Relaxed structures from a DFT study of SiF3CH3 adsorbed on Si-terminated NbSi2(10-12)

They can include metastable forms and reference structures, such as a clean host or a free molecule. Learned potentials proposed many of the starting structures, and made any amorphous part.

A slab (CF3H3Nb27Si61), relaxed in rev-vdW-DF2 with the first 45 atoms held:
95
Lattice="14.3393 0 0 -4.658 10.7008 0 0 0 25" pbc="T T F"
Si 10.837 1.617 6
Si 6.56 2.243 6.037
Si -0.275 5.184 6
Si 9.787 5.81 6.037
Si 2.952 8.751 6
Si -1.325 9.377 6.037
Si 13.782 0.504 6.487
Si 2.67 4.071 6.487
Si 5.897 7.638 6.487
Nb 8.364 0.541 6.881
Si 4.105 1.081 6.863
Nb 11.592 4.108 6.881
Si 7.332 4.648 6.863
Nb 0.479 7.674 6.881
Si 10.559 8.215 6.863
Nb 0.284 2.986 7.313
Nb 3.511 6.553 7.313
Nb 6.738 10.12 7.313
Nb 1.702 0.082 7.744
Nb 4.929 3.648 7.744
Nb 8.156 7.215 7.744
Si 9.119 3.031 7.763
Si -1.993 6.598 7.763
Si 1.234 10.165 7.763
Si 12.238 1.901 8.138
Si 1.126 5.468 8.138
Si 4.353 9.035 8.138
Si 6.803 2.023 8.588
Si 2.526 2.649 8.626
Si 10.03 5.59 8.588
Si 5.753 6.216 8.626
Si -1.082 9.157 8.588
Si 8.981 9.783 8.626
Si 9.748 0.911 9.076
Si -1.364 4.478 9.076
Si 1.863 8.045 9.076
Nb 4.331 0.947 9.47
Si 0.071 1.487 9.451
Nb 7.558 4.514 9.47
Si 3.298 5.054 9.451
Nb 10.785 8.081 9.47
Si 6.525 8.621 9.451
Nb 10.589 3.393 9.901
Nb -0.523 6.96 9.901
Nb 2.704 10.526 9.901
Nb 12.006 0.494 10.311
Si 5.085 3.424 10.323
Nb 0.894 4.061 10.309
Si 8.311 6.993 10.323
Nb 4.121 7.628 10.31
Si -2.8 10.558 10.322
Si 8.22 2.304 10.716
Si 11.448 5.871 10.711
Si 0.335 9.439 10.712
Si 12.835 3.068 11.178
Si 1.723 6.635 11.181
Si 4.95 10.207 11.182
Si 2.726 2.431 11.256
Si 5.954 5.998 11.255
Si 9.18 9.565 11.256
Si 5.709 1.326 11.711
Si 8.937 4.894 11.705
Si -2.177 8.46 11.711
Nb 0.311 1.385 12.035
Nb 3.537 4.95 12.036
Nb 6.764 8.518 12.035
Si 10.462 1.901 12.22
Si -0.65 5.469 12.214
Si 2.577 9.034 12.214
Nb 3.356 0.204 12.407
Nb 6.583 3.773 12.411
Nb 9.811 7.338 12.409
Si 12.271 0.231 12.945
Nb 7.967 0.886 12.873
Si 1.155 3.797 12.944
Nb 11.194 4.456 12.866
Si 4.381 7.352 12.947
Nb 0.081 8.019 12.866
Si 4.205 2.637 13.206
Si 7.431 6.206 13.207
Si -3.683 9.771 13.208
Si 12.829 2.617 13.572
Si 8.916 3.31 13.602
Si 1.703 6.172 13.578
Si -2.193 6.863 13.606
Si 4.914 9.716 13.567
Si 1.029 10.425 13.599
H 10.906 1.183 15.771
F 7.853 1.146 16.365
C 10.652 1.365 16.826
H 10.594 2.452 16.98
F 4.434 9.692 17.001
Si 9.054 0.566 17.241
H 11.462 0.965 17.453
F 8.656 0.79 18.765

A slab (CF3H3Nb27Si61), relaxed in rev-vdW-DF2 with the first 45 atoms held:
95
Lattice="14.3393 0 0 -4.658 10.7008 0 0 0 25" pbc="T T F"
Si 10.837 1.617 6
Si 6.56 2.243 6.037
Si -0.275 5.184 6
Si 9.787 5.81 6.037
Si 2.952 8.751 6
Si -1.325 9.377 6.037
Si 13.782 0.504 6.487
Si 2.67 4.071 6.487
Si 5.897 7.638 6.487
Nb 8.364 0.541 6.881
Si 4.105 1.081 6.863
Nb 11.592 4.108 6.881
Si 7.332 4.648 6.863
Nb 0.479 7.674 6.881
Si 10.559 8.215 6.863
Nb 0.284 2.986 7.313
Nb 3.511 6.553 7.313
Nb 6.738 10.12 7.313
Nb 1.702 0.082 7.744
Nb 4.929 3.648 7.744
Nb 8.156 7.215 7.744
Si 9.119 3.031 7.763
Si -1.993 6.598 7.763
Si 1.234 10.165 7.763
Si 12.238 1.901 8.138
Si 1.126 5.468 8.138
Si 4.353 9.035 8.138
Si 6.803 2.023 8.588
Si 2.526 2.649 8.626
Si 10.03 5.59 8.588
Si 5.753 6.216 8.626
Si -1.082 9.157 8.588
Si 8.981 9.783 8.626
Si 9.748 0.911 9.076
Si -1.364 4.478 9.076
Si 1.863 8.045 9.076
Nb 4.331 0.947 9.47
Si 0.071 1.487 9.451
Nb 7.558 4.514 9.47
Si 3.298 5.054 9.451
Nb 10.785 8.081 9.47
Si 6.525 8.621 9.451
Nb 10.589 3.393 9.901
Nb -0.523 6.96 9.901
Nb 2.704 10.526 9.901
Nb 12.006 0.494 10.311
Si 5.085 3.424 10.324
Nb 0.894 4.06 10.308
Si 8.312 6.991 10.323
Nb 4.121 7.627 10.309
Si -2.8 10.558 10.324
Si 8.22 2.304 10.712
Si 11.447 5.871 10.712
Si 0.335 9.437 10.712
Si 12.836 3.071 11.18
Si 1.723 6.635 11.18
Si 4.95 10.203 11.182
Si 2.725 2.431 11.257
Si 5.953 5.997 11.256
Si 9.18 9.565 11.257
Si 5.708 1.326 11.71
Si 8.935 4.892 11.71
Si -2.177 8.46 11.711
Nb 0.31 1.384 12.034
Nb 3.538 4.951 12.034
Nb 6.764 8.517 12.036
Si 10.461 1.901 12.213
Si -0.652 5.468 12.213
Si 2.576 9.036 12.215
Nb 3.357 0.204 12.41
Nb 6.584 3.771 12.41
Nb 9.811 7.338 12.41
Si 12.269 0.222 12.948
Nb 7.966 0.886 12.866
Si 1.156 3.798 12.939
Nb 11.194 4.452 12.866
Si 4.38 7.362 12.944
Nb 0.082 8.02 12.867
Si 4.202 2.638 13.21
Si 7.43 6.204 13.207
Si -3.682 9.773 13.21
Si 12.8 2.589 13.571
Si 8.92 3.296 13.607
Si 1.715 6.176 13.574
Si -2.194 6.864 13.607
Si 4.928 9.736 13.577
Si 1.033 10.431 13.607
H -0.503 4.921 15.825
F 0.224 1.947 16.334
F 2.244 3.521 16.258
C -0.27 4.697 16.877
Si 0.855 3.255 16.996
H 0.192 5.588 17.325
H -1.216 4.495 17.4
F 1.198 2.885 18.505

A slab (CF3H3Nb27Si61), relaxed in rev-vdW-DF2 with the first 45 atoms held:
95
Lattice="14.3393 0 0 -4.658 10.7008 0 0 0 25" pbc="T T F"
Si 10.837 1.617 6
Si 6.56 2.243 6.037
Si -0.275 5.184 6
Si 9.787 5.81 6.037
Si 2.952 8.751 6
Si -1.325 9.377 6.037
Si 13.782 0.504 6.487
Si 2.67 4.071 6.487
Si 5.897 7.638 6.487
Nb 8.364 0.541 6.881
Si 4.105 1.081 6.863
Nb 11.592 4.108 6.881
Si 7.332 4.648 6.863
Nb 0.479 7.674 6.881
Si 10.559 8.215 6.863
Nb 0.284 2.986 7.313
Nb 3.511 6.553 7.313
Nb 6.738 10.12 7.313
Nb 1.702 0.082 7.744
Nb 4.929 3.648 7.744
Nb 8.156 7.215 7.744
Si 9.119 3.031 7.763
Si -1.993 6.598 7.763
Si 1.234 10.165 7.763
Si 12.238 1.901 8.138
Si 1.126 5.468 8.138
Si 4.353 9.035 8.138
Si 6.803 2.023 8.588
Si 2.526 2.649 8.626
Si 10.03 5.59 8.588
Si 5.753 6.216 8.626
Si -1.082 9.157 8.588
Si 8.981 9.783 8.626
Si 9.748 0.911 9.076
Si -1.364 4.478 9.076
Si 1.863 8.045 9.076
Nb 4.331 0.947 9.47
Si 0.071 1.487 9.451
Nb 7.558 4.514 9.47
Si 3.298 5.054 9.451
Nb 10.785 8.081 9.47
Si 6.525 8.621 9.451
Nb 10.589 3.393 9.901
Nb -0.523 6.96 9.901
Nb 2.704 10.526 9.901
Nb 12.006 0.494 10.31
Si 5.085 3.424 10.323
Nb 0.894 4.061 10.31
Si 8.312 6.991 10.323
Nb 4.121 7.628 10.31
Si -2.799 10.559 10.324
Si 8.22 2.304 10.712
Si 11.448 5.871 10.712
Si 0.335 9.439 10.713
Si 12.835 3.071 11.182
Si 1.723 6.637 11.183
Si 4.95 10.204 11.182
Si 2.725 2.429 11.253
Si 5.953 5.997 11.256
Si 9.179 9.563 11.25
Si 5.708 1.325 11.71
Si 8.935 4.892 11.71
Si -2.178 8.461 11.714
Nb 0.309 1.383 12.034
Nb 3.537 4.951 12.035
Nb 6.764 8.517 12.035
Si 10.461 1.901 12.214
Si -0.651 5.468 12.216
Si 2.577 9.035 12.214
Nb 3.357 0.205 12.412
Nb 6.584 3.771 12.41
Nb 9.811 7.338 12.41
Si 12.27 0.221 12.946
Nb 7.967 0.887 12.866
Si 1.158 3.794 12.942
Nb 11.192 4.455 12.867
Si 4.381 7.36 12.946
Nb 0.082 8.02 12.867
Si 4.201 2.639 13.205
Si 7.43 6.204 13.207
Si -3.695 9.774 13.204
Si 12.796 2.591 13.574
Si 8.918 3.297 13.605
Si 1.701 6.168 13.578
Si -2.192 6.863 13.607
Si 4.924 9.733 13.576
Si 1.036 10.43 13.604
H 0.922 2.029 15.604
F -1.615 10.522 16.155
C 0.985 1.716 16.658
F 3.782 2.211 16.715
H 0.241 0.924 16.828
Si 2.676 1.107 17.025
H 0.732 2.576 17.293
F 2.846 0.694 18.551

A slab (CF3H3Nb27Si61), relaxed in rev-vdW-DF2 with the first 45 atoms held:
95
Lattice="14.3393 0 0 -4.658 10.7008 0 0 0 25" pbc="T T F"
Si 10.837 1.617 6
Si 6.56 2.243 6.037
Si -0.275 5.184 6
Si 9.787 5.81 6.037
Si 2.952 8.751 6
Si -1.325 9.377 6.037
Si 13.782 0.504 6.487
Si 2.67 4.071 6.487
Si 5.897 7.638 6.487
Nb 8.364 0.541 6.881
Si 4.105 1.081 6.863
Nb 11.592 4.108 6.881
Si 7.332 4.648 6.863
Nb 0.479 7.674 6.881
Si 10.559 8.215 6.863
Nb 0.284 2.986 7.313
Nb 3.511 6.553 7.313
Nb 6.738 10.12 7.313
Nb 1.702 0.082 7.744
Nb 4.929 3.648 7.744
Nb 8.156 7.215 7.744
Si 9.119 3.031 7.763
Si -1.993 6.598 7.763
Si 1.234 10.165 7.763
Si 12.238 1.901 8.138
Si 1.126 5.468 8.138
Si 4.353 9.035 8.138
Si 6.803 2.023 8.588
Si 2.526 2.649 8.626
Si 10.03 5.59 8.588
Si 5.753 6.216 8.626
Si -1.082 9.157 8.588
Si 8.981 9.783 8.626
Si 9.748 0.911 9.076
Si -1.364 4.478 9.076
Si 1.863 8.045 9.076
Nb 4.331 0.947 9.47
Si 0.071 1.487 9.451
Nb 7.558 4.514 9.47
Si 3.298 5.054 9.451
Nb 10.785 8.081 9.47
Si 6.525 8.621 9.451
Nb 10.589 3.393 9.901
Nb -0.523 6.96 9.901
Nb 2.704 10.526 9.901
Nb 12.006 0.494 10.31
Si 5.085 3.425 10.323
Nb 0.894 4.061 10.307
Si 8.312 6.991 10.324
Nb 4.121 7.628 10.31
Si -2.801 10.558 10.322
Si 8.221 2.304 10.712
Si 11.448 5.87 10.712
Si 0.336 9.437 10.711
Si 12.835 3.068 11.18
Si 1.723 6.636 11.184
Si 4.95 10.204 11.182
Si 2.725 2.432 11.256
Si 5.952 5.998 11.257
Si 9.18 9.565 11.257
Si 5.708 1.327 11.709
Si 8.936 4.893 11.71
Si -2.176 8.459 11.709
Nb 0.311 1.385 12.033
Nb 3.536 4.95 12.036
Nb 6.765 8.519 12.036
Si 10.462 1.901 12.216
Si -0.651 5.469 12.215
Si 2.577 9.035 12.216
Nb 3.358 0.204 12.405
Nb 6.584 3.771 12.41
Nb 9.812 7.338 12.409
Si 12.271 0.233 12.948
Nb 7.966 0.887 12.867
Si 1.151 3.794 12.943
Nb 11.195 4.454 12.867
Si 4.381 7.362 12.946
Nb 0.082 8.02 12.867
Si 4.203 2.636 13.209
Si 7.431 6.205 13.207
Si -3.678 9.771 13.206
Si 12.826 2.612 13.578
Si 8.92 3.297 13.606
Si 1.698 6.165 13.58
Si -2.193 6.865 13.608
Si 4.929 9.738 13.577
Si 1.034 10.43 13.604
H 3.019 0.191 15.822
F 0.156 1.365 16.176
F 2.027 3.112 16.181
C 2.761 0.444 16.861
Si 1.514 1.785 16.903
H 3.682 0.756 17.376
H -2.282 10.24 17.352
F 1.126 2.196 18.39

A slab (CF3H3Nb27Si61), relaxed in rev-vdW-DF2 with the first 45 atoms held:
95
Lattice="14.3393 0 0 -4.658 10.7008 0 0 0 25" pbc="T T F"
Si 10.837 1.617 6
Si 6.56 2.243 6.037
Si -0.275 5.184 6
Si 9.787 5.81 6.037
Si 2.952 8.751 6
Si -1.325 9.377 6.037
Si 13.782 0.504 6.487
Si 2.67 4.071 6.487
Si 5.897 7.638 6.487
Nb 8.364 0.541 6.881
Si 4.105 1.081 6.863
Nb 11.592 4.108 6.881
Si 7.332 4.648 6.863
Nb 0.479 7.674 6.881
Si 10.559 8.215 6.863
Nb 0.284 2.986 7.313
Nb 3.511 6.553 7.313
Nb 6.738 10.12 7.313
Nb 1.702 0.082 7.744
Nb 4.929 3.648 7.744
Nb 8.156 7.215 7.744
Si 9.119 3.031 7.763
Si -1.993 6.598 7.763
Si 1.234 10.165 7.763
Si 12.238 1.901 8.138
Si 1.126 5.468 8.138
Si 4.353 9.035 8.138
Si 6.803 2.023 8.588
Si 2.526 2.649 8.626
Si 10.03 5.59 8.588
Si 5.753 6.216 8.626
Si -1.082 9.157 8.588
Si 8.981 9.783 8.626
Si 9.748 0.911 9.076
Si -1.364 4.478 9.076
Si 1.863 8.045 9.076
Nb 4.331 0.947 9.47
Si 0.071 1.487 9.451
Nb 7.558 4.514 9.47
Si 3.298 5.054 9.451
Nb 10.785 8.081 9.47
Si 6.525 8.621 9.451
Nb 10.589 3.393 9.901
Nb -0.523 6.96 9.901
Nb 2.704 10.526 9.901
Nb 12.005 0.494 10.31
Si 5.084 3.424 10.324
Nb 0.893 4.061 10.308
Si 8.311 6.991 10.323
Nb 4.121 7.628 10.31
Si -2.798 10.558 10.323
Si 8.221 2.304 10.712
Si 11.448 5.871 10.711
Si 0.335 9.438 10.713
Si 12.835 3.07 11.18
Si 1.722 6.637 11.185
Si 4.95 10.204 11.182
Si 2.724 2.43 11.256
Si 5.952 5.997 11.257
Si 9.178 9.563 11.251
Si 5.709 1.324 11.708
Si 8.935 4.892 11.709
Si -2.177 8.459 11.713
Nb 0.309 1.383 12.032
Nb 3.535 4.95 12.036
Nb 6.764 8.517 12.036
Si 10.462 1.902 12.216
Si -0.651 5.469 12.215
Si 2.576 9.035 12.216
Nb 3.356 0.204 12.412
Nb 6.584 3.771 12.41
Nb 9.811 7.337 12.409
Si 12.267 0.229 12.944
Nb 7.966 0.887 12.867
Si 1.152 3.79 12.945
Nb 11.193 4.455 12.867
Si 4.38 7.359 12.946
Nb 0.082 8.019 12.867
Si 4.208 2.64 13.203
Si 7.431 6.204 13.208
Si -3.691 9.772 13.199
Si 12.818 2.61 13.574
Si 8.92 3.298 13.606
Si 1.693 6.158 13.58
Si -2.193 6.864 13.607
Si 4.924 9.732 13.576
Si 1.034 10.431 13.607
H -0.244 0.576 15.794
F 1.923 2.792 16.137
F 2.821 0.391 16.166
C 0.077 0.741 16.833
Si 1.794 1.383 16.874
H -0.616 1.452 17.305
H 9.693 10.483 17.368
F 2.311 1.598 18.363
